Relaxed structures from a DFT study of Co at the Σ9 (114)[1-10] symmetric tilt grain boundary in bcc W

They can include metastable forms and reference structures, such as a clean host or a free molecule. Learned potentials proposed many of the starting structures, and made any amorphous part.

A bicrystal and its third vector (CoW135, net moment 1.4 μB), relaxed in r2SCAN:
136
Lattice="8.9633 0 0 0 9.507 0.005 0 0.0138 25.9814" pbc="T T T"
W 3.361 2.419 0.056
W 7.843 2.416 0.056
W 1.121 7.175 0.056
W 5.602 7.175 0.056
W 1.122 4.505 0.323
W 5.601 4.505 0.323
W 3.361 9.26 0.33
W 7.843 9.26 0.329
W 1.12 1.887 1.449
W 5.603 1.887 1.449
W 3.361 6.638 1.446
W 7.843 6.639 1.446
W 3.361 4.043 2.118
W 7.843 4.043 2.116
W 1.121 8.796 2.118
W 5.602 8.796 2.118
W 3.361 1.347 2.862
W 7.843 1.348 2.862
W 1.122 6.101 2.862
W 5.601 6.101 2.862
W 1.12 3.48 3.602
W 5.603 3.48 3.602
W 3.361 8.235 3.604
W 7.843 8.234 3.601
W 1.121 0.819 4.366
W 5.601 0.819 4.366
W 3.361 5.572 4.365
W 7.843 5.573 4.362
W 3.361 2.943 5.098
W 7.843 2.942 5.094
W 1.122 7.697 5.093
W 5.601 7.697 5.093
W 3.361 0.305 5.844
W 7.843 0.304 5.842
W 1.121 5.057 5.843
W 5.602 5.057 5.843
W 1.123 2.418 6.598
W 5.6 2.418 6.598
W 3.361 7.175 6.596
W 7.843 7.174 6.592
W 3.361 4.529 7.349
W 7.843 4.528 7.333
W 1.123 9.287 7.349
W 5.6 9.287 7.349
W 3.361 1.897 8.103
W 7.843 1.895 8.083
W 1.12 6.649 8.077
W 5.603 6.649 8.077
W 1.12 4.01 8.822
W 5.602 4.01 8.822
W 3.361 8.776 8.823
W 7.843 8.775 8.81
W 1.131 1.352 9.603
W 5.592 1.352 9.603
W 3.361 6.101 9.577
W 7.843 6.11 9.57
W 7.843 3.497 10.321
W 1.125 8.248 10.329
W 5.597 8.248 10.329
W 3.361 3.481 10.37
W 7.843 0.782 11.02
W 1.125 5.53 11.02
W 5.598 5.53 11.02
W 3.361 0.831 11.139
W 1.144 2.96 11.739
W 5.579 2.96 11.739
W 3.361 7.727 11.717
W 7.843 7.714 11.704
W 7.843 2.383 13.049
Co 3.361 2.397 13.055
W 3.361 4.988 13.121
W 1.134 7.096 13.053
W 5.589 7.096 13.053
W 1.191 0.322 13.219
W 5.532 0.322 13.219
W 7.843 5.049 13.327
W 1.153 2.881 14.388
W 5.569 2.881 14.388
W 3.361 7.661 14.427
W 7.843 7.657 14.408
W 3.361 0.773 14.973
W 7.843 0.747 15.072
W 1.127 5.483 15.075
W 5.595 5.483 15.075
W 3.361 3.435 15.765
W 7.843 3.437 15.82
W 1.127 8.204 15.807
W 5.595 8.204 15.807
W 1.13 1.302 16.535
W 5.593 1.302 16.535
W 7.843 6.058 16.549
W 3.361 6.051 16.555
W 1.12 3.959 17.304
W 5.603 3.959 17.304
W 3.361 8.72 17.316
W 7.843 8.721 17.315
W 3.361 1.84 18.019
W 7.843 1.839 18.036
W 1.12 6.591 18.041
W 5.603 6.591 18.041
W 3.361 4.476 18.779
W 7.843 4.477 18.793
W 1.122 9.235 18.78
W 5.601 9.235 18.78
W 1.121 2.365 19.536
W 5.601 2.365 19.536
W 3.361 7.118 19.537
W 7.843 7.12 19.539
W 3.361 0.255 20.287
W 7.843 0.255 20.287
W 1.12 5.007 20.285
W 5.603 5.007 20.285
W 3.361 2.887 21.019
W 7.843 2.886 21.022
W 1.12 7.64 21.023
W 5.603 7.64 21.023
W 1.121 0.765 21.76
W 5.602 0.765 21.76
W 3.361 5.52 21.761
W 7.843 5.519 21.763
W 1.12 3.429 22.528
W 5.603 3.429 22.528
W 3.361 8.183 22.525
W 7.843 8.182 22.526
W 3.361 1.294 23.289
W 7.843 1.294 23.291
W 1.121 6.048 23.289
W 5.602 6.048 23.289
W 3.361 4.005 23.969
W 7.843 4.003 23.97
W 1.121 8.757 23.966
W 5.602 8.757 23.966
W 1.121 1.829 24.678
W 5.601 1.829 24.678
W 3.361 6.583 24.679
W 7.843 6.583 24.679

A bicrystal and its third vector (CoW67, net moment 1.3 μB), relaxed in r2SCAN:
68
Lattice="6.7224 -4.7535 -0.0048 2.2408 4.7535 0.0027 -0.0061 0.0179 25.891" pbc="T T T"
W 5.601 -2.339 0.05
W 3.361 2.417 0.055
W 7.841 -0.253 0.324
W 3.363 -0.25 0.332
W 1.12 1.886 1.447
W 5.603 1.885 1.447
W 1.121 -0.713 2.115
W 5.603 -0.713 2.114
W 5.603 -3.407 2.86
W 3.362 1.347 2.862
W 3.362 -1.275 3.602
W 7.843 -1.276 3.598
W 1.122 0.817 4.364
W 5.602 0.818 4.364
W 5.602 -1.814 5.089
W 3.363 2.942 5.097
W 3.364 0.304 5.845
W 7.842 0.302 5.843
W 3.361 -2.333 6.596
W 7.846 -2.338 6.59
W 1.124 -0.226 7.347
W 5.603 -0.222 7.334
W 5.603 -2.863 8.077
W 3.364 1.891 8.096
W 3.362 -0.737 8.821
W 7.845 -0.747 8.809
W 1.132 1.343 9.593
W 5.594 1.35 9.588
W 5.6 -1.255 10.301
W 3.369 3.487 10.351
W 7.847 0.773 11.013
W 3.368 0.824 11.136
W 3.342 -1.771 11.704
W 7.869 -1.807 11.707
W 5.606 -2.371 13.005
Co 3.355 2.429 13.011
W 1.175 0.306 13.07
W 5.521 0.36 13.186
W 3.326 -1.851 14.322
W 7.865 -1.865 14.324
W 3.351 0.777 14.89
W 7.836 0.74 14.992
W 5.585 -1.294 15.727
W 3.356 3.451 15.684
W 1.119 1.307 16.45
W 5.582 1.307 16.455
W 3.35 -0.783 17.212
W 7.832 -0.785 17.218
W 5.591 -2.91 17.946
W 3.35 1.845 17.937
W 1.111 -0.269 18.683
W 5.589 -0.264 18.692
W 1.109 2.373 19.446
W 5.59 2.375 19.445
W 3.351 0.264 20.192
W 7.829 0.262 20.194
W 5.589 -1.859 20.927
W 3.35 2.897 20.928
W 1.109 0.774 21.669
W 5.589 0.775 21.67
W 3.35 -1.317 22.431
W 7.83 -1.316 22.431
W 5.591 -3.452 23.195
W 3.349 1.303 23.197
W 1.108 -0.743 23.874
W 5.59 -0.742 23.874
W 1.108 1.836 24.587
W 5.59 1.838 24.587
